Relaxed structures from a DFT study of interstitial O in a stack of amorphous Al2O3 between Ru(0001) electrodes

They can include metastable forms and reference structures, such as a clean host or a free molecule. Learned potentials proposed many of the starting structures, and made any amorphous part.

A periodic cell (Al56O85Ru75), relaxed in r2SCAN:
216
Lattice="9.7515 0 0 0.3751 9.7442 0 0.039 -0.5959 27.3026" pbc="T T T"
Ru 3.35 0.394 0.028
Ru 8.582 1.688 0.016
Ru 1.445 2.347 0.041
Ru 4.022 2.945 0.024
Ru 9.361 4.253 0.015
Ru 2.151 4.981 0.049
Ru 4.782 5.54 0
Ru 0.341 6.828 0.03
Ru 2.959 7.544 0.001
Ru 5.534 8.196 0.046
Ru 5.962 1.02 0.064
Ru 8.189 3.193 2.049
Ru 6.328 5.153 2.033
Ru 7.457 0.592 2.078
Ru 0.316 1.234 2.062
Ru 2.946 1.906 2.118
Ru 5.562 2.568 2.085
Ru 1.042 3.834 2.133
Ru 3.69 4.484 2.098
Ru 8.951 5.797 2.08
Ru 1.818 6.458 2.079
Ru 4.433 7.078 2.077
Ru 7.079 7.745 2.052
Ru 9.703 8.389 2.06
Ru 2.562 9.052 2.053
Ru 5.193 9.687 2.077
Ru 3.311 0.383 4.217
Ru 5.953 1.043 4.22
Ru 8.578 1.686 4.212
Ru 1.452 2.32 4.248
Ru 4.075 2.983 4.224
Ru 6.7 3.635 4.206
Ru 9.308 4.284 4.227
Ru 2.195 4.928 4.226
Ru 4.831 5.585 4.209
Ru 7.443 6.233 4.222
Ru 0.301 6.885 4.218
Ru 2.948 7.549 4.201
Ru 5.573 8.176 4.211
Ru 8.207 8.832 4.213
Ru 1.071 9.477 4.23
Ru 4.811 -0.051 6.32
Ru 5.591 2.544 6.345
Ru 6.317 5.138 6.336
Ru 1.803 6.459 6.33
Ru 7.439 0.614 6.361
Ru 0.309 1.247 6.385
Ru 2.944 1.891 6.403
Ru 8.205 3.197 6.38
Ru 1.052 3.845 6.386
Ru 3.693 4.505 6.357
Ru 8.951 5.791 6.368
Ru 4.441 7.084 6.365
Ru 7.061 7.731 6.385
Ru 9.698 8.388 6.377
Ru 2.56 9.053 6.385
Ru 3.318 0.363 8.447
Ru 5.891 0.995 8.405
Ru 8.58 1.623 8.441
Ru 4.075 3.01 8.399
Ru 6.667 3.629 8.398
Ru 2.218 4.957 8.416
Ru 4.818 5.613 8.406
Ru 7.456 6.235 8.423
Ru 0.314 6.874 8.445
Ru 2.905 7.486 8.406
Ru 5.54 8.18 8.434
Ru 8.212 8.805 8.406
Ru 1.1 9.465 8.422
Ru 1.47 2.315 8.457
Ru 9.338 4.316 8.465
O 4.78 -0.058 9.931
O 6.26 3.42 10.285
O 8.695 1.132 10.485
Al 2.712 4.015 10.66
Al 7.843 7.218 10.79
O 1.579 2.523 11.068
Al 9.554 2.494 11.144
O 8.954 4.191 11.089
O 7.311 8.811 11.314
Al 7.127 4.45 11.352
O 6.604 6.139 11.629
Al 5.286 -0.061 11.651
O 3.998 3.621 11.9
O 1.902 5.067 11.933
Al 7.909 0.481 11.965
O 9.104 6.79 12.115
Al 9.937 5.244 12.169
O 6.356 1.218 12.335
O 3.983 1.061 12.448
Al 2.424 1.84 12.462
O 9.085 1.95 12.806
Al 5.365 2.657 12.77
O 4.967 8.448 12.76
O 6.916 3.668 12.904
Al 5.714 6.843 13.012
O 1.678 0.38 13.155
Al 3.115 4.588 13.241
O 9.073 9.229 13.242
O 4.305 5.936 13.472
Al 3.334 -0.294 13.673
O 9.501 4.546 13.748
Al 8.768 7.576 13.719
O 2.405 2.945 13.808
Al 0.08 0.642 13.968
Al 8.234 3.254 14.11
O 7.064 7.208 14.224
O 4.903 3.156 14.445
O 2.345 5.264 14.739
O 9.992 6.996 14.889
O 3.286 8.174 14.921
O 8.089 1.419 15.089
Al 0.636 5.231 15.134
O 3.704 0.732 15.169
Al 3.637 6.409 15.196
O 9.434 2.094 15.261
Al 3.376 2.504 15.274
O 0.508 -0.2 15.507
O 7.408 4.005 15.547
O 5.281 5.932 15.819
Al 5.605 4.118 15.88
Al 6.621 7.258 16.017
Al 1.19 7.901 16.122
O 1.932 2.307 16.426
Al 3.802 9.222 16.369
O 7.879 8.582 16.49
O 9.802 4.784 16.648
Al 7.553 0.59 16.687
Al 0.752 1.078 16.715
O 3.996 3.567 16.662
O 2.573 6.804 16.75
O 5.252 8.341 16.867
O 6.086 1.364 17.035
Al 8.15 4.553 17.14
O 7.495 6.294 17.372
O 2.034 -0.181 17.528
O 8.998 1.156 17.743
O 6.274 4.005 17.701
O 0.409 7.954 17.722
Al 2.675 3.067 17.829
Al 8.484 7.603 18.147
Al 5.574 2.385 18.312
Al 2.976 6.24 18.348
Al 5.582 7.933 18.539
O 4.728 6.364 18.619
O 3.835 1.906 18.653
O 2.53 4.626 18.827
O 8.619 3.932 18.854
Al 1.49 8.749 18.92
O 1.185 2.543 19.008
Al 5.741 5.025 19.046
O 7.192 8.537 19.037
Al 9.149 2.217 19.235
O 2.539 7.452 19.539
O 6.756 1.628 19.642
O 9.024 6.777 19.799
O 4.883 8.955 19.756
O 5.167 3.65 19.936
Al 1.626 3.848 20.134
O 10.04 9.157 20.139
O 6.74 5.811 20.22
Al 6.152 0.003 20.271
Al 3.411 1.441 20.275
Al 8.517 5.108 20.261
O 2.242 0.154 20.535
Al 3.546 8.234 20.81
Al 6.296 2.823 20.934
O 9.407 1.807 21.066
O 2.731 2.899 21.142
Al 8.904 8.059 21.08
O 7.78 3.79 21.232
O 0.518 4.741 21.178
O 4.865 1.075 21.273
O 7.258 -0.453 21.591
Al 0.704 0.364 21.554
O 4.868 7.303 21.788
Al 6.297 6.241 21.873
O 7.963 6.771 22.311
O 2.572 8.015 22.311
Al 8.431 2.597 22.396
O 6.493 2.37 22.63
O 9.887 8.794 22.586
Al 2.648 2.73 22.88
O 1.638 1.291 23.02
Al 0.594 4.793 22.966
Al 5.036 0.945 23.056
O 5.917 5.053 23.124
Al 7.939 -0.173 23.349
Al 4.113 7.737 23.389
O 4.206 2.434 23.586
O 9.12 3.75 23.597
O 2.149 4.246 23.583
O 3.769 -0.222 23.678
O 8.659 1.379 23.729
Al 1.448 7.761 23.66
O 0.4 6.337 23.754
Al 5.652 3.448 23.902
O 6.278 0.208 23.978
Al 8.458 6.694 24.028
O 5.628 7.432 24.333
Al 2.281 0.409 24.444
O 2.973 6.765 24.39
O 8.267 8.3 24.68
Al 5.906 5.804 24.887
Al 8.555 2.67 25.024
Al 2.88 5.12 25.043
O 1.517 8.949 24.962
O 4.625 4.593 25.118
O 7.625 5.69 25.15
O 6.806 3.036 25.163
Al 6.532 8.724 25.209
O 2.828 1.333 25.824
Ru 1.118 8.857 27.224
Ru 6.726 3.015 27.275
Ru 7.535 5.661 27.288
Ru 8.264 8.27 27.284

A periodic cell (Al56O85Ru75), relaxed in r2SCAN:
216
Lattice="9.7515 0 0 0.3751 9.7442 0 0.039 -0.5959 27.3026" pbc="T T T"
Ru 3.382 0.389 0.037
Ru 5.99 1.054 0.042
Ru 8.617 1.712 0.01
Ru 1.446 2.383 0.031
Ru 4.053 2.981 0.017
Ru 9.395 4.275 0.015
Ru 2.178 5.013 0.05
Ru 0.365 6.848 0.015
Ru 2.991 7.571 0.006
Ru 5.556 8.247 0.048
Ru 0.337 1.264 2.049
Ru 8.212 3.219 2.044
Ru 6.355 5.183 2.017
Ru 7.107 7.772 2.03
Ru 9.718 8.421 2.043
Ru 4.852 -0.028 2.065
Ru 7.481 0.618 2.054
Ru 2.966 1.94 2.115
Ru 5.586 2.598 2.071
Ru 1.069 3.862 2.132
Ru 3.716 4.513 2.082
Ru 8.97 5.83 2.065
Ru 1.835 6.486 2.074
Ru 4.454 7.106 2.073
Ru 2.582 9.08 2.056
Ru 3.332 0.422 4.209
Ru 5.979 1.074 4.209
Ru 8.598 1.71 4.202
Ru 1.472 2.352 4.246
Ru 4.092 3.013 4.216
Ru 6.72 3.669 4.191
Ru 9.33 4.32 4.217
Ru 2.216 4.962 4.22
Ru 4.851 5.618 4.191
Ru 7.464 6.269 4.202
Ru 0.32 6.918 4.206
Ru 2.97 7.574 4.187
Ru 5.595 8.208 4.192
Ru 8.223 8.864 4.197
Ru 1.083 9.514 4.223
Ru 4.823 -0.02 6.311
Ru 5.61 2.577 6.32
Ru 3.707 4.544 6.348
Ru 6.337 5.181 6.306
Ru 1.821 6.493 6.316
Ru 7.457 0.642 6.357
Ru 0.326 1.282 6.384
Ru 2.953 1.934 6.394
Ru 8.236 3.228 6.358
Ru 1.07 3.882 6.384
Ru 8.963 5.827 6.356
Ru 4.457 7.122 6.355
Ru 7.078 7.765 6.367
Ru 9.709 8.424 6.376
Ru 2.568 9.086 6.359
Ru 6.689 3.68 8.337
Ru 3.296 0.398 8.411
Ru 5.903 1.038 8.386
Ru 8.567 1.666 8.441
Ru 4.129 3.058 8.389
Ru 2.241 4.995 8.399
Ru 4.835 5.647 8.39
Ru 7.482 6.278 8.406
Ru 0.326 6.911 8.428
Ru 2.916 7.528 8.389
Ru 5.55 8.215 8.41
Ru 8.213 8.831 8.407
Ru 1.107 9.486 8.409
Ru 1.496 2.364 8.475
Ru 9.332 4.357 8.456
O 4.683 -0.017 9.853
O 6.083 3.474 10.154
O 8.513 1.331 10.519
Al 2.662 4.086 10.687
O 1.679 2.511 10.75
Al 7.768 7.2 10.896
Al 9.622 2.589 11.008
O 8.848 4.229 11.097
O 7.124 8.814 11.138
Al 6.995 4.448 11.268
O 6.414 6.13 11.499
Al 5.055 -0.008 11.605
Al 7.682 0.43 11.799
O 3.96 3.775 11.865
O 1.704 4.983 11.957
O 6.181 1.249 12.194
O 8.945 6.811 12.188
Al 9.757 5.276 12.302
O 3.78 1.134 12.361
Al 2.041 1.769 12.464
O 0.163 2.08 12.64
Al 5.155 2.657 12.728
O 4.84 8.46 12.702
O 6.771 3.681 12.804
Al 5.534 6.801 12.94
O 9.011 9.29 12.975
O 1.608 0.175 13.146
Al 2.955 4.563 13.267
O 4.092 5.966 13.45
Al 3.23 -0.297 13.662
Al 9.7 0.706 13.805
O 2.374 2.899 13.786
O 9.317 4.593 13.908
Al 8.539 7.896 14.007
Al 7.947 3.405 14.108
O 6.892 7.045 14.08
O 8.122 1.66 14.332
O 4.814 3.205 14.406
O 2.15 5.232 14.757
O 9.969 7.176 14.917
O 3.189 8.186 14.947
O 3.686 0.746 15.113
Al 0.458 5.432 15.241
Al 3.494 6.385 15.199
Al 3.304 2.501 15.277
O 7.763 8.853 15.438
O 0.289 0.074 15.461
O 7.251 3.987 15.607
Al 5.496 4.191 15.84
O 5.164 5.961 15.778
Al 6.506 7.434 15.848
Al 7.583 0.866 15.869
Al 1.352 8.164 16.094
Al 3.892 9.245 16.347
O 1.901 2.348 16.54
O 4.011 3.563 16.649
O 6.159 1.308 16.736
O 8.801 2.062 16.723
O 2.528 6.713 16.724
O 9.379 5.15 16.808
Al 0.64 1.142 16.859
O 5.326 8.414 16.856
Al 8.219 3.694 17.178
O 2.017 -0.376 17.258
O 7.262 6.846 17.369
O 0.351 7.912 17.582
Al 8.955 6.64 17.831
Al 2.799 3.089 17.901
O 6.381 3.804 17.904
Al 5.718 2.084 18.172
Al 3.117 6.342 18.308
O 0.118 0.658 18.5
Al 5.984 7.772 18.457
O 4.861 6.315 18.613
O 3.995 1.93 18.681
O 2.697 4.719 18.843
O 8.873 3.589 18.926
Al 1.28 8.81 18.895
Al 5.696 4.888 19.149
O 1.582 2.623 19.258
O 2.539 7.536 19.429
Al 9.654 2.052 19.5
O 7.355 8.395 19.481
O 9.15 6.393 19.577
O 4.991 8.852 19.59
O 6.567 1.514 19.667
Al 8.63 4.845 20.231
O 6.883 5.637 20.192
Al 3.368 1.524 20.299
O 5.104 3.789 20.337
Al 1.94 4.021 20.271
Al 6.069 -0.087 20.409
O 2.249 0.174 20.464
O 10.123 8.696 20.457
Al 3.604 8.307 20.627
Al 8.578 7.904 20.694
Al 6.343 2.775 20.924
O 9.6 1.579 21.241
O 7.904 3.581 21.236
O 0.633 4.688 21.246
O 2.871 2.958 21.328
O 4.714 0.858 21.376
Al 0.837 0.013 21.697
O 4.849 7.219 21.702
O 7.249 -0.414 21.781
Al 6.292 6.131 21.775
O 7.952 6.75 22.22
O 2.586 8.203 22.296
Al 8.558 2.445 22.424
O 6.487 2.256 22.619
Al 2.709 2.664 23.014
Al 0.652 4.766 23.013
O 9.98 8.869 22.975
Al 5.109 0.885 23.104
O 5.984 4.96 23.086
O 1.754 1.217 23.162
Al 4.138 7.719 23.281
Al 7.998 -0.176 23.448
O 9.143 3.737 23.585
O 4.264 2.357 23.732
O 2.165 4.179 23.712
Al 1.475 7.769 23.701
O 3.899 -0.318 23.842
O 0.433 6.315 23.791
O 8.666 1.398 23.889
Al 5.708 3.361 23.852
Al 8.489 6.728 23.932
O 6.328 0.281 24.186
O 5.664 7.339 24.23
O 3.001 6.731 24.259
Al 2.404 0.337 24.523
Al 5.997 5.724 24.749
O 8.226 8.247 24.783
Al 8.58 2.771 25.021
Al 2.944 5.151 25.024
O 4.675 4.634 25.147
O 7.694 5.701 25.121
O 6.831 3.106 25.185
Al 6.454 8.629 25.161
O 1.702 8.848 25.151
O 2.887 1.322 25.906
Ru 8.281 8.284 27.236
Ru 1.163 8.884 27.232
Ru 6.748 3.051 27.269
Ru 4.838 4.961 27.298
Ru 7.567 5.685 27.256

A periodic cell (Al56O84Ru75), relaxed in r2SCAN:
215
Lattice="9.7515 0 0 0.3751 9.7442 0 0.039 -0.5959 27.3026" pbc="T T T"
Ru 3.362 0.393 0.032
Ru 5.977 1.032 0.042
Ru 8.599 1.692 0.008
Ru 1.448 2.356 0.036
Ru 4.036 2.952 0.014
Ru 9.375 4.256 0
Ru 2.165 4.998 0.03
Ru 0.354 6.833 0.014
Ru 2.974 7.549 0.009
Ru 5.553 8.201 0.025
Ru 8.199 3.2 2.039
Ru 6.34 5.162 2.01
Ru 7.092 7.749 2.031
Ru 9.707 8.398 2.044
Ru 7.466 0.599 2.059
Ru 0.324 1.242 2.052
Ru 2.955 1.915 2.112
Ru 5.575 2.574 2.068
Ru 1.055 3.844 2.123
Ru 3.702 4.491 2.079
Ru 8.957 5.803 2.062
Ru 1.825 6.463 2.068
Ru 4.444 7.083 2.068
Ru 2.572 9.06 2.054
Ru 5.211 9.695 2.064
Ru 3.322 0.393 4.208
Ru 5.962 1.052 4.213
Ru 8.584 1.691 4.204
Ru 1.459 2.328 4.24
Ru 4.084 2.991 4.214
Ru 6.705 3.644 4.197
Ru 9.315 4.292 4.217
Ru 2.206 4.937 4.218
Ru 4.842 5.589 4.195
Ru 7.449 6.24 4.205
Ru 0.307 6.892 4.204
Ru 2.956 7.554 4.189
Ru 5.583 8.184 4.195
Ru 8.212 8.84 4.198
Ru 1.075 9.484 4.22
Ru 4.816 -0.045 6.31
Ru 5.595 2.555 6.341
Ru 3.704 4.512 6.346
Ru 6.326 5.148 6.335
Ru 1.809 6.471 6.318
Ru 7.446 0.62 6.356
Ru 0.314 1.256 6.379
Ru 2.947 1.904 6.395
Ru 8.208 3.207 6.377
Ru 1.055 3.852 6.373
Ru 8.951 5.802 6.352
Ru 4.447 7.092 6.352
Ru 7.066 7.739 6.372
Ru 9.7 8.396 6.367
Ru 2.565 9.062 6.369
Ru 3.318 0.372 8.429
Ru 5.892 1.004 8.395
Ru 8.582 1.641 8.443
Ru 4.083 3.022 8.393
Ru 6.666 3.633 8.408
Ru 9.345 4.326 8.443
Ru 2.221 4.968 8.402
Ru 4.822 5.621 8.396
Ru 7.47 6.243 8.424
Ru 0.318 6.884 8.436
Ru 2.907 7.497 8.393
Ru 5.541 8.195 8.419
Ru 8.219 8.807 8.397
Ru 1.101 9.467 8.408
Ru 1.462 2.328 8.453
O 4.751 -0.04 9.928
O 6.195 3.378 10.311
O 8.638 1.219 10.519
Al 2.594 4.098 10.662
Al 7.826 7.222 10.851
O 1.542 2.553 11.009
Al 9.518 2.592 11.128
O 8.886 4.275 11.187
Al 7.063 4.459 11.327
O 7.234 8.818 11.308
O 6.487 6.137 11.533
Al 5.228 -0.056 11.647
Al 7.834 0.474 11.899
O 3.883 3.646 11.895
O 1.757 5.069 12.004
Al 9.807 5.321 12.328
O 8.983 6.862 12.266
O 3.937 1.082 12.423
O 6.312 1.224 12.367
Al 2.367 1.851 12.403
Al 5.293 2.681 12.701
O 9.191 2.127 12.835
O 4.886 8.447 12.753
O 6.845 3.7 12.911
Al 5.593 6.797 12.925
O 1.63 0.388 13.116
O 9.011 9.344 13.219
Al 2.983 4.567 13.254
O 4.167 5.934 13.459
Al 3.262 -0.274 13.644
O 2.32 2.905 13.802
Al 9.766 0.756 13.94
Al 8.609 7.77 13.939
O 9.412 4.601 13.95
Al 8.16 3.254 14.099
O 6.933 6.988 14.107
O 4.833 3.157 14.392
O 2.259 5.2 14.808
O 0.323 7.144 14.881
O 3.238 8.185 14.949
O 8.469 1.68 15.072
O 3.71 0.739 15.159
Al 3.31 2.506 15.245
Al 0.567 5.409 15.24
Al 3.576 6.364 15.183
O 0.559 -0.008 15.476
O 7.323 3.979 15.613
O 7.846 8.621 15.606
Al 5.515 4.118 15.806
O 5.209 5.897 15.803
Al 6.569 7.216 15.874
Al 7.456 0.566 15.961
Al 1.429 8.075 16.026
Al 4 9.197 16.354
O 1.863 2.417 16.472
O 4.002 3.526 16.614
O 2.603 6.754 16.72
Al 1.016 0.968 16.846
O 9.561 5.268 16.837
O 5.446 8.331 16.846
O 6.24 1.294 16.872
Al 7.937 4.442 17.228
O 7.395 6.424 17.332
O 2.206 -0.296 17.397
O 0.467 8.014 17.567
O 6.205 3.929 17.848
Al 2.754 3.146 17.867
Al 9.096 6.75 17.863
O 9.671 0.852 18.196
Al 5.663 2.184 18.208
Al 3.08 6.369 18.334
Al 5.894 7.805 18.529
O 4.821 6.372 18.617
O 3.926 1.965 18.657
O 8.668 3.727 18.775
O 2.727 4.739 18.851
Al 1.361 8.923 18.918
O 1.413 2.752 19.106
Al 5.592 4.938 19.2
Al 9.502 2.173 19.36
O 2.506 7.549 19.447
O 7.337 8.413 19.367
O 9.151 6.472 19.592
O 4.942 8.916 19.564
O 6.531 1.57 19.661
Al 1.868 4.018 20.235
Al 8.568 4.935 20.244
O 6.812 5.69 20.195
O 2.168 0.216 20.305
Al 3.387 1.501 20.289
O 5.046 3.759 20.306
O 10.054 8.857 20.327
Al 6.055 -0.048 20.375
Al 3.571 8.324 20.647
Al 8.566 7.986 20.694
Al 6.315 2.822 20.944
O 9.541 1.655 21.112
O 2.783 2.914 21.246
O 7.882 3.609 21.171
O 0.575 4.71 21.196
O 4.681 0.836 21.364
O 4.822 7.269 21.649
O 7.239 -0.414 21.684
Al 0.788 0.107 21.65
Al 6.272 6.2 21.826
O 7.96 6.771 22.166
O 2.565 8.276 22.217
Al 8.52 2.469 22.386
O 6.466 2.283 22.6
O 9.937 8.863 22.836
Al 2.666 2.675 22.967
Al 0.616 4.77 22.986
Al 5.063 0.904 23.112
O 1.715 1.213 23.071
O 5.972 4.989 23.066
Al 4.126 7.753 23.264
Al 7.973 -0.188 23.406
O 9.114 3.731 23.545
O 2.14 4.194 23.644
Al 1.444 7.786 23.628
O 4.23 2.39 23.654
O 0.405 6.332 23.713
O 3.844 -0.287 23.81
O 8.656 1.387 23.806
Al 5.665 3.415 23.871
Al 8.46 6.712 23.914
O 6.308 0.237 24.096
O 2.972 6.725 24.14
O 5.686 7.367 24.122
Al 2.337 0.351 24.5
O 8.229 8.249 24.711
Al 5.952 5.787 24.817
Al 8.554 2.733 25.011
Al 2.913 5.174 25
O 4.643 4.625 25.08
O 7.67 5.684 25.079
O 1.635 8.85 25.062
O 6.806 3.061 25.157
Al 6.464 8.627 25.161
O 2.844 1.346 25.846
Ru 7.549 5.67 27.248
Ru 1.144 8.859 27.223
Ru 6.734 3.023 27.261
Ru 4.831 4.959 27.279
Ru 8.271 8.271 27.251

A periodic cell (Al56O85Ru75), relaxed in HSE06:
216
Lattice="9.7515 0 0 0.3751 9.7442 0 0.039 -0.5959 27.3026" pbc="T T T"
Ru 8.67 1.703 0.049
Ru 6.75 3.634 0.002
Ru 9.451 4.237 0.049
Ru 4.837 5.513 0.03
Ru 3.049 7.562 0.046
Ru 3.435 0.356 0.071
Ru 6.049 1.038 0.083
Ru 1.499 2.36 0.074
Ru 4.097 2.953 0.061
Ru 2.226 5.006 0.092
Ru 0.417 6.81 0.052
Ru 5.605 8.26 0.087
Ru 6.407 5.163 2.027
Ru 7.161 7.755 2.044
Ru 7.539 0.597 2.062
Ru 0.392 1.243 2.058
Ru 3.025 1.922 2.136
Ru 5.637 2.584 2.086
Ru 8.269 3.199 2.06
Ru 3.771 4.489 2.097
Ru 9.028 5.805 2.072
Ru 1.892 6.466 2.08
Ru 4.517 7.082 2.081
Ru 9.769 8.399 2.051
Ru 2.635 9.064 2.065
Ru 5.283 9.696 2.077
Ru 1.123 3.842 2.154
Ru 3.38 0.409 4.2
Ru 6.05 1.053 4.197
Ru 8.661 1.683 4.188
Ru 1.539 2.322 4.239
Ru 4.145 2.986 4.216
Ru 6.779 3.643 4.178
Ru 9.379 4.308 4.203
Ru 2.278 4.941 4.21
Ru 4.91 5.603 4.188
Ru 7.531 6.254 4.184
Ru 0.377 6.888 4.191
Ru 3.044 7.544 4.173
Ru 5.649 8.175 4.18
Ru 8.278 8.844 4.18
Ru 1.143 9.495 4.215
Ru 4.881 -0.048 6.273
Ru 7.518 0.619 6.323
Ru 5.677 2.536 6.285
Ru 8.312 3.195 6.315
Ru 3.769 4.531 6.32
Ru 6.409 5.159 6.265
Ru 9.021 5.801 6.314
Ru 1.886 6.461 6.287
Ru 4.518 7.09 6.343
Ru 7.134 7.733 6.333
Ru 9.776 8.4 6.335
Ru 2.628 9.056 6.321
Ru 0.382 1.258 6.353
Ru 3 1.91 6.371
Ru 1.137 3.855 6.354
Ru 3.386 0.349 8.327
Ru 5.942 0.968 8.32
Ru 4.232 3.063 8.327
Ru 6.733 3.67 8.257
Ru 2.273 4.953 8.336
Ru 7.555 6.281 8.346
Ru 2.962 7.525 8.325
Ru 5.61 8.233 8.343
Ru 8.271 8.807 8.326
Ru 1.167 9.438 8.34
Ru 8.622 1.646 8.4
Ru 1.515 2.35 8.435
Ru 9.419 4.333 8.387
Ru 4.976 5.518 8.365
Ru 0.394 6.883 8.358
O 4.7 -0.039 9.809
O 5.757 3.974 9.944
O 8.477 1.337 10.474
O 1.616 2.505 10.703
Al 2.575 4.092 10.653
Al 7.706 7.229 10.884
Al 9.561 2.608 10.977
O 8.741 4.235 11.059
Al 6.87 4.518 11.205
O 7.072 8.832 11.161
O 6.358 6.194 11.522
Al 5.013 -0.003 11.575
Al 7.632 0.459 11.767
O 3.857 3.772 11.853
O 1.609 4.973 11.932
O 6.121 1.3 12.102
O 8.9 6.838 12.15
O 3.731 1.15 12.35
Al 9.66 5.284 12.264
Al 1.988 1.8 12.448
O 0.112 2.108 12.612
Al 5.057 2.657 12.713
O 6.676 3.693 12.722
O 4.775 8.486 12.692
Al 5.47 6.835 12.953
O 8.95 9.328 12.967
O 1.555 0.211 13.137
Al 2.864 4.585 13.245
O 4.028 5.973 13.441
Al 3.17 -0.276 13.652
Al 9.646 0.741 13.793
O 2.323 2.914 13.793
O 9.218 4.622 13.877
Al 8.471 7.948 14.015
Al 7.846 3.433 14.064
O 6.83 7.087 14.092
O 8.062 1.698 14.313
O 4.771 3.195 14.399
O 2.061 5.268 14.732
O 9.891 7.205 14.92
O 3.128 8.194 14.933
O 3.638 0.746 15.108
Al 0.365 5.457 15.211
Al 3.429 6.392 15.19
Al 3.26 2.502 15.278
O 7.703 8.894 15.437
O 0.233 0.095 15.451
O 7.185 3.987 15.592
Al 5.436 4.202 15.821
O 5.106 5.972 15.766
Al 7.542 0.904 15.862
Al 6.453 7.467 15.858
Al 1.293 8.177 16.09
Al 3.832 9.238 16.334
O 1.876 2.343 16.556
O 3.97 3.567 16.642
O 8.766 2.071 16.717
O 2.498 6.722 16.728
O 6.134 1.333 16.756
O 9.307 5.165 16.79
Al 0.601 1.147 16.861
O 5.267 8.425 16.872
O 1.959 -0.376 17.242
Al 8.172 3.696 17.174
O 7.219 6.885 17.372
O 10.059 7.913 17.587
Al 8.906 6.646 17.836
Al 2.778 3.087 17.913
O 6.364 3.816 17.928
Al 5.702 2.097 18.198
Al 3.1 6.349 18.31
O 0.098 0.668 18.512
Al 5.948 7.786 18.477
O 4.844 6.317 18.639
O 3.977 1.94 18.701
O 8.857 3.589 18.924
O 2.687 4.724 18.857
Al 1.24 8.805 18.893
Al 5.68 4.89 19.183
O 1.566 2.632 19.271
O 2.526 7.555 19.426
Al 9.644 2.06 19.52
O 7.325 8.383 19.516
O 9.117 6.39 19.58
O 4.973 8.862 19.624
O 6.554 1.506 19.684
Al 8.614 4.836 20.237
O 6.867 5.624 20.237
Al 3.374 1.525 20.328
Al 1.936 4.018 20.287
Al 6.059 -0.088 20.439
O 5.101 3.769 20.355
O 2.25 0.181 20.512
O 10.109 8.692 20.472
Al 8.559 7.901 20.718
Al 3.583 8.305 20.65
Al 6.338 2.761 20.95
O 7.91 3.559 21.242
O 9.605 1.575 21.263
O 2.86 2.954 21.35
O 0.633 4.694 21.258
O 4.724 0.873 21.406
Al 0.828 0.007 21.714
O 4.841 7.21 21.729
O 7.247 -0.412 21.809
Al 6.291 6.134 21.82
O 7.951 6.757 22.252
O 2.584 8.191 22.326
Al 8.567 2.446 22.446
O 6.497 2.257 22.65
Al 2.72 2.668 23.04
Al 0.665 4.776 23.027
O 9.985 8.878 23.005
Al 5.119 0.886 23.136
O 5.997 4.953 23.128
O 1.768 1.229 23.222
Al 4.14 7.712 23.309
Al 8 -0.168 23.479
O 9.159 3.742 23.597
O 2.18 4.191 23.729
Al 1.481 7.782 23.744
O 4.276 2.361 23.762
O 0.44 6.323 23.809
O 3.911 -0.325 23.866
O 8.665 1.409 23.918
Al 5.728 3.355 23.892
Al 8.496 6.736 23.963
O 6.332 0.277 24.225
O 5.681 7.325 24.242
O 3.011 6.736 24.308
Al 2.425 0.337 24.569
Al 6.019 5.717 24.79
O 8.236 8.252 24.823
Al 8.595 2.795 25.042
Al 2.957 5.147 25.056
O 6.849 3.112 25.228
O 4.692 4.641 25.202
O 7.714 5.713 25.167
Al 6.455 8.613 25.183
O 1.717 8.852 25.197
O 2.944 1.279 25.979
Ru 7.624 5.673 27.291
Ru 8.309 8.262 27.263
Ru 1.226 8.874 27.283
